Relaxed structures: Al0.0625Ga0.9375As/Ge on AlAs(110)

Each layer is strained to the substrate's lattice, and an alloy is one quasirandom cell.

Bulk Al0.0625Ga0.9375As, strained in its (110) plane (Al0.0625Ga0.9375As), relaxed in r2SCAN+rVV10:
{"group": "Pmm2", "cell": {"a": 7.979, "b": 8.012, "c": 11.33}, "sites": [["Al", "1a", 0, 0, 0.9999], ["As", "2e", 0.2498, 0, 0.1252], ["As", "2e", 0.25, 0, 0.6251], ["As", "2f", 0.25, 0.5, 0.1251], ["As", "2f", 0.2501, 0.5, 0.625], ["As", "2g", 0, 0.2498, 0.8752], ["As", "2g", 0, 0.25, 0.3751], ["As", "2h", 0.5, 0.25, 0.8751], ["As", "2h", 0.5, 0.2502, 0.3753], ["Ga", "1a", 0, 0, 0.4998], ["Ga", "1b", 0, 0.5, 0.4998], ["Ga", "1b", 0, 0.5, 0.9996], ["Ga", "1c", 0.5, 0, 0.0001], ["Ga", "1c", 0.5, 0, 0.4999], ["Ga", "1d", 0.5, 0.5, 0.4999], ["Ga", "1d", 0.5, 0.5, 0.9998], ["Ga", "4i", 0.25, 0.2503, 0.7497], ["Ga", "4i", 0.2503, 0.25, 0.25]]}

A superlattice of the two layers (2 Al, 32 As, 30 Ga and 64 Ge atoms), relaxed in r2SCAN:
128
Lattice="8.0115 0 0 0 11.33 0 0 0 31.9249" pbc="T T T"
As 2.003 4.208 1.017
As 6.009 4.208 1.017
Ga 0 5.641 0.971
Ga 4.006 5.64 0.97
As 2.008 9.868 1.021
As 6.003 9.868 1.021
Al 0 11.286 1.001
Ga 4.006 11.308 0.97
As 0 1.338 3.015
As 4.006 1.335 3.01
Ga 2.005 2.748 2.996
Ga 6.007 2.748 2.996
As 0 7 3.009
As 4.006 6.996 3.01
Ga 2.006 8.407 2.999
Ga 6.006 8.407 2.999
As 2.004 4.178 4.983
As 6.008 4.178 4.983
Ga 0 5.589 5.001
Ga 4.006 5.588 5.002
As 2.003 9.842 4.984
As 6.009 9.842 4.984
Ga 0 11.256 5.006
Ga 4.006 11.254 5.001
As 0 1.346 6.995
As 4.006 1.345 6.991
Ga 2.003 2.758 6.974
Ga 6.008 2.758 6.974
As 0 7.01 6.99
As 4.006 7.009 6.99
Ga 2.004 8.421 6.977
Ga 6.007 8.421 6.977
As 2.003 4.177 8.966
As 6.009 4.177 8.967
Ga 0 5.589 8.98
Ga 4.006 5.588 8.98
As 2.001 9.843 8.968
As 6.011 9.843 8.968
Al 0 11.255 8.983
Ga 4.006 11.251 8.981
As 0 1.344 10.975
As 4.006 1.344 10.974
Ga 2.003 2.757 10.958
Ga 6.008 2.757 10.958
As 0 7.009 10.974
As 4.006 7.008 10.975
Ga 2.004 8.42 10.957
Ga 6.007 8.42 10.957
As 2.004 4.168 12.949
As 6.008 4.168 12.949
As 2.003 9.832 12.948
As 6.009 9.832 12.948
Ga 0 5.578 12.961
Ga 4.006 5.578 12.963
Ga 0 11.243 12.964
Ga 4.006 11.242 12.962
As 0 1.376 14.939
As 4.006 1.376 14.937
As 0 7.041 14.937
As 4.006 7.041 14.938
Ga 2.003 2.809 14.986
Ga 6.008 2.809 14.986
Ga 2.003 8.474 14.986
Ga 6.009 8.474 14.986
Ge 2.003 4.278 16.927
Ge 6.009 4.278 16.927
Ge 2.003 9.944 16.927
Ge 6.009 9.944 16.927
Ge 0 0.024 16.987
Ge 4.006 0.024 16.987
Ge 0 5.689 16.987
Ge 4.006 5.689 16.987
Ge 0 1.505 18.944
Ge 4.006 1.505 18.944
Ge 0 7.17 18.943
Ge 4.006 7.17 18.943
Ge 2.003 2.919 18.957
Ge 6.009 2.919 18.957
Ge 2.003 8.584 18.957
Ge 6.009 8.584 18.957
Ge 0 0.074 20.938
Ge 4.006 0.074 20.938
Ge 0 5.739 20.938
Ge 4.006 5.74 20.938
Ge 2.003 4.326 20.956
Ge 6.009 4.326 20.956
Ge 2.003 9.99 20.956
Ge 6.009 9.99 20.956
Ge 0 1.492 22.936
Ge 4.006 1.492 22.937
Ge 2.003 2.906 22.95
Ge 6.009 2.906 22.95
Ge 0 7.157 22.937
Ge 4.006 7.157 22.936
Ge 2.003 8.571 22.95
Ge 6.009 8.571 22.95
Ge 0 0.074 24.932
Ge 4.006 0.074 24.933
Ge 2.003 4.325 24.946
Ge 6.008 4.325 24.946
Ge 0 5.738 24.933
Ge 4.006 5.739 24.933
Ge 2.002 9.99 24.946
Ge 6.009 9.99 24.946
Ge 0 1.493 26.926
Ge 4.006 1.493 26.927
Ge 2.003 2.907 26.945
Ge 6.009 2.907 26.945
Ge 0 7.159 26.927
Ge 4.006 7.161 26.926
Ge 2.002 8.574 26.945
Ge 6.009 8.574 26.945
Ge 0 0.094 28.928
Ge 4.006 0.087 28.926
Ge 2.004 4.339 28.938
Ge 6.007 4.339 28.938
Ge 0 5.751 28.925
Ge 4.006 5.753 28.922
Ge 2.001 10.006 28.938
Ge 6.011 10.006 28.938
Ge 1.999 2.856 30.891
Ge 6.013 2.856 30.891
Ge 2.004 8.52 30.891
Ge 6.008 8.52 30.891
Ge 0 1.442 30.965
Ge 4.006 1.449 30.954
Ge 0 7.11 30.955
Ge 4.006 7.109 30.953
